Relaxed crystal structures

CuGaTeSe (Cc), relaxed in r2SCAN+rVV10:
{"group": "Cc", "cell": {"a": 8.197, "b": 8.189, "c": 7.102, "beta": 125.84}, "sites": [["Cu", "4a", 0.989, 0.1135, 0], ["Ga", "4a", 0.5145, 0.1362, 0.0011], ["Te", "4a", 0.3723, 0.1297, 0.2496], ["Se", "4a", 0.8821, 0.1216, 0.2516]]}

CuGa4As3Te2 (I-4m2), relaxed in r2SCAN+rVV10:
{"group": "I-4m2", "cell": {"a": 4.081, "c": 29.083}, "sites": [["Cu", "2a", 0, 0, 0], ["Te", "4f", 0, 0.5, 0.051], ["Ga", "4e", 0, 0, 0.6075], ["As", "4f", 0, 0.5, 0.6548], ["Ga", "4e", 0, 0, 0.2025], ["As", "2c", 0, 0.5, 0.25]]}

CuZn2InTe2Se2 (C2), relaxed in r2SCAN+rVV10:
{"group": "C2", "cell": {"a": 13.259, "b": 5.925, "c": 5.929, "beta": 116.49}, "sites": [["Cu", "2a", 0, 0.978, 0], ["In", "2b", 0, 0.5261, 0.5], ["Zn", "4c", 0.25, 0.5063, 0.2735], ["Te", "4c", 0.1276, 0.237, 0.8946], ["Se", "4c", 0.1285, 0.769, 0.364]]}

CuGaTeS (Cc), relaxed in r2SCAN+rVV10:
{"group": "Cc", "cell": {"a": 7.992, "b": 7.991, "c": 6.929, "beta": 126.08}, "sites": [["Cu", "4a", 0.981, 0.098, 0], ["Ga", "4a", 0.5251, 0.1417, 0.0006], ["Te", "4a", 0.3761, 0.1317, 0.2498], ["S", "4a", 0.8846, 0.1249, 0.2506]]}

CuInTeS (Cc), relaxed in r2SCAN+rVV10:
{"group": "Cc", "cell": {"a": 8.268, "b": 8.266, "c": 7.165, "beta": 125.11}, "sites": [["Cu", "4a", 0.981, 0.0979, 0], ["In", "4a", 0.5256, 0.1393, 0.001], ["Te", "4a", 0.3604, 0.1433, 0.2487], ["S", "4a", 0.8957, 0.1115, 0.2523]]}

Cu3Ga5As2Te6 (I-43m), relaxed in r2SCAN+rVV10:
{"group": "I-43m", "cell": {"a": 11.819}, "sites": [["Cu", "12d", 0.25, 0.5, 0], ["Ga", "12e", 0.2372, 0, 0], ["Ga", "8c", 0.2522, 0.2522, 0.2522], ["As", "8c", 0.8757, 0.8757, 0.8757], ["Te", "24g", 0.1229, 0.1229, 0.3788]]}

CuGaTeSe (I212121), relaxed in r2SCAN+rVV10:
{"group": "I2_12_12_1", "cell": {"a": 17.401, "b": 5.797, "c": 11.499}, "sites": [["Cu", "4c", 0, 0.25, 0.3914], ["Cu", "8d", 0.1671, 0.2739, 0.6275], ["Ga", "4c", 0, 0.25, 0.8866], ["Ga", "8d", 0.1659, 0.266, 0.127], ["Te", "4a", 0.0763, 0, 0.25], ["Te", "4a", 0.4129, 0, 0.25], ["Te", "4b", 0.25, 0.9896, 0], ["Se", "4a", 0.7504, 0, 0.25], ["Se", "8d", 0.0849, 0.4958, 0.5008]]}

CuGa2Al2Sb3Te2 (I-4m2), relaxed in r2SCAN:
{"group": "I-4m2", "cell": {"a": 4.317, "c": 30.457}, "sites": [["Cu", "2a", 0, 0, 0], ["Te", "4f", 0, 0.5, 0.0466], ["Al", "4e", 0, 0, 0.5983], ["Sb", "4f", 0, 0.5, 0.6489], ["Ga", "4e", 0, 0, 0.1995], ["Sb", "2c", 0, 0.5, 0.25]]}

Cu6Ga6Te5Se7 (P1), relaxed in r2SCAN+rVV10:
{"group": "P1", "cell": {"a": 10.714, "b": 5.756, "c": 11.441, "alpha": 90.25, "beta": 58.22, "gamma": 74.55}, "sites": [["Cu", "1a", 0, 0.977, 0], ["Cu", "1a", 0.3219, 0.3034, 0.3284], ["Cu", "1a", 0.6589, 0.6261, 0.6598], ["Cu", "1a", 0.9848, 0.479, 0.2394], ["Cu", "1a", 0.3058, 0.8268, 0.5893], ["Cu", "1a", 0.643, 0.1703, 0.9199], ["Ga", "1a", -0.0085, 0.0116, 0.494], ["Ga", "1a", 0.3202, 0.3365, 0.8365], ["Ga", "1a", 0.6578, 0.6842, 0.1606], ["Ga", "1a", 0.0062, 0.4857, 0.7394], ["Ga", "1a", 0.3329, 0.8318, 0.0689], ["Ga", "1a", 0.6731, 0.1478, 0.405], ["Se", "1a", 0.1592, 0.1581, 0.0359], ["Te", "1a", 0.4848, 0.4944, 0.3727], ["Te", "1a", 0.8164, 0.828, 0.7072], ["Te", "1a", 0.1573, 0.6495, 0.282], ["Te", "1a", 0.4893, 0.9789, 0.6223], ["Te", "1a", 0.8279, 0.312, 0.955], ["Se", "1a", 0.1625, 0.1555, 0.5352], ["Se", "1a", 0.492, 0.4924, 0.8701], ["Se", "1a", 0.8323, 0.8205, 0.2002], ["Se", "1a", 0.1577, 0.6626, 0.7933], ["Se", "1a", 0.489, 0.0026, 0.1191], ["Se", "1a", 0.8288, 0.3301, 0.4484]]}
